Relaxed surfaces of NbV4Ni4P4 (I4/m)

Miller indices refer to the conventional cell with roughly a = 9.7 Å, c = 3.4 Å. A slab's termination, or an adsorbate's site, needn't be the most stable one. Unless it was free, the lattice is the bulk crystal's, which may come from another functional.

A (231) slab with C added as an adsorbate (1 C, 4 Nb, 16 Ni, 16 P and 16 V atoms), relaxed in RPBE with the first 26 atoms held:
53
Lattice="7.0949 0 0 2.0907 10.8243 0 0 0 22.519" pbc="T T F"
P 4.565 4.254 6.089
P 6.748 10.281 6.485
V 6.564 5.808 6.583
Ni 5.506 8.38 6.572
V 4.161 1.96 6.739
Ni 3.909 6.265 6.746
Nb 6.732 3.202 6.927
P 1.698 6.694 6.92
Ni 4.45 10.613 6.876
Ni 2.875 8.608 7.108
P 1.742 1.845 7.281
V 2.246 4.262 7.326
V 6.681 0.33 7.531
P 5.347 6.914 8.299
V 7.476 8.447 8.322
Ni 4.224 0.064 8.613
V 4.902 4.48 8.614
P 5.411 1.968 8.758
Ni 4.706 8.915 8.908
Ni 3.151 2.401 9.025
Nb 7.51 5.686 8.997
P 2.517 9.386 9.119
Ni 1.601 0.432 9.222
V 3 6.812 9.289
V 7.528 2.882 9.557
P 2.519 4.418 9.67
P 6.266 9.491 10.333
V 6.252 0.205 10.47
V 5.794 7.099 10.709
Ni 5.089 2.654 10.796
P 6.27 4.526 10.901
Ni 3.505 0.711 10.96
Ni 4.078 4.979 11.103
Nb 8.364 8.247 11.1
P 1.255 1.122 11.272
Ni 2.452 3.029 11.417
V 3.86 9.421 11.411
V 1.323 5.468 11.722
P 3.465 6.985 11.68
V 7.095 2.772 12.51
P 4.97 1.247 12.701
V 6.343 9.759 12.668
Ni 5.917 5.218 12.933
P 7.119 7.123 13.144
Nb 9.107 10.638 13.088
Ni 4.316 3.254 13.157
V 2.513 1.117 13.27
Ni 4.963 7.599 13.252
C 7.94 8.836 13.343
Ni 3.347 5.49 13.443
P 2.031 3.639 13.549
V 2.478 7.868 13.6
P 4.202 9.624 13.938

A (231) slab (4 Nb, 16 Ni, 16 P and 16 V atoms), relaxed in RPBE with the first 26 atoms held:
52
Lattice="7.0949 0 0 2.0907 10.8243 0 0 0 22.519" pbc="T T F"
P 4.565 4.254 6.089
P 6.748 10.281 6.485
V 6.564 5.808 6.583
Ni 5.506 8.38 6.572
V 4.161 1.96 6.739
Ni 3.909 6.265 6.746
Nb 6.732 3.202 6.927
P 1.698 6.694 6.92
Ni 4.45 10.613 6.876
Ni 2.875 8.608 7.108
P 1.742 1.845 7.281
V 2.246 4.262 7.326
V 6.681 0.33 7.531
P 5.347 6.914 8.299
V 7.476 8.447 8.322
Ni 4.224 0.064 8.613
V 4.902 4.48 8.614
P 5.411 1.968 8.758
Ni 4.706 8.915 8.908
Ni 3.151 2.401 9.025
Nb 7.51 5.686 8.997
P 2.517 9.386 9.119
Ni 1.601 0.432 9.222
V 3 6.812 9.289
V 7.528 2.882 9.557
P 2.519 4.418 9.67
P 6.25 9.495 10.349
V 6.246 0.206 10.461
V 5.767 7.101 10.729
Ni 5.076 2.658 10.797
P 6.253 4.526 10.902
Ni 3.527 0.686 10.999
Nb 8.353 8.227 11.023
Ni 4.065 5 11.108
P 1.269 1.121 11.26
Ni 2.455 3.025 11.406
V 3.871 9.432 11.407
V 1.293 5.469 11.699
P 3.423 7 11.722
V 7.094 2.76 12.489
P 4.937 1.243 12.743
V 6.517 9.654 12.695
Ni 5.895 5.308 12.913
Ni 4.322 3.3 13.143
P 7.069 7.224 13.1
Nb 9.133 10.713 13.089
V 2.516 1.131 13.282
Ni 4.86 7.652 13.274
Ni 3.268 5.532 13.445
V 2.205 8.099 13.438
P 2.022 3.635 13.535
P 4.201 9.661 13.935

A (231) slab with O added as an adsorbate (4 Nb, 16 Ni, 1 O, 16 P and 16 V atoms), relaxed in RPBE with the first 26 atoms held:
53
Lattice="7.0949 0 0 2.0907 10.8243 0 0 0 22.519" pbc="T T F"
P 4.565 4.254 6.089
P 6.748 10.281 6.485
V 6.564 5.808 6.583
Ni 5.506 8.38 6.572
V 4.161 1.96 6.739
Ni 3.909 6.265 6.746
Nb 6.732 3.202 6.927
P 1.698 6.694 6.92
Ni 4.45 10.613 6.876
Ni 2.875 8.608 7.108
P 1.742 1.845 7.281
V 2.246 4.262 7.326
V 6.681 0.33 7.531
P 5.347 6.914 8.299
V 7.476 8.447 8.322
Ni 4.224 0.064 8.613
V 4.902 4.48 8.614
P 5.411 1.968 8.758
Ni 4.706 8.915 8.908
Ni 3.151 2.401 9.025
Nb 7.51 5.686 8.997
P 2.517 9.386 9.119
Ni 1.601 0.432 9.222
V 3 6.812 9.289
V 7.528 2.882 9.557
P 2.519 4.418 9.67
P 6.253 9.488 10.371
V 6.252 0.223 10.486
V 5.753 7.105 10.731
Ni 5.067 2.662 10.789
P 6.24 4.524 10.877
Ni 3.545 0.657 11.024
Nb 8.346 8.213 11.014
Ni 4.046 5.011 11.108
P 1.285 1.124 11.26
Ni 2.459 3.023 11.401
V 3.839 9.437 11.399
V 1.283 5.46 11.699
P 3.405 7.014 11.738
V 7.104 2.773 12.48
P 4.962 1.298 12.687
V 6.635 9.636 12.814
Ni 5.849 5.216 12.907
P 6.997 7.084 13.009
Nb 9.174 10.771 13.146
Ni 4.284 3.315 13.161
V 2.533 1.17 13.281
Ni 4.834 7.649 13.28
P 2.024 3.648 13.535
Ni 3.227 5.564 13.456
V 2.052 8.112 13.475
P 4.304 9.687 13.889
O 8.018 9.509 14.252
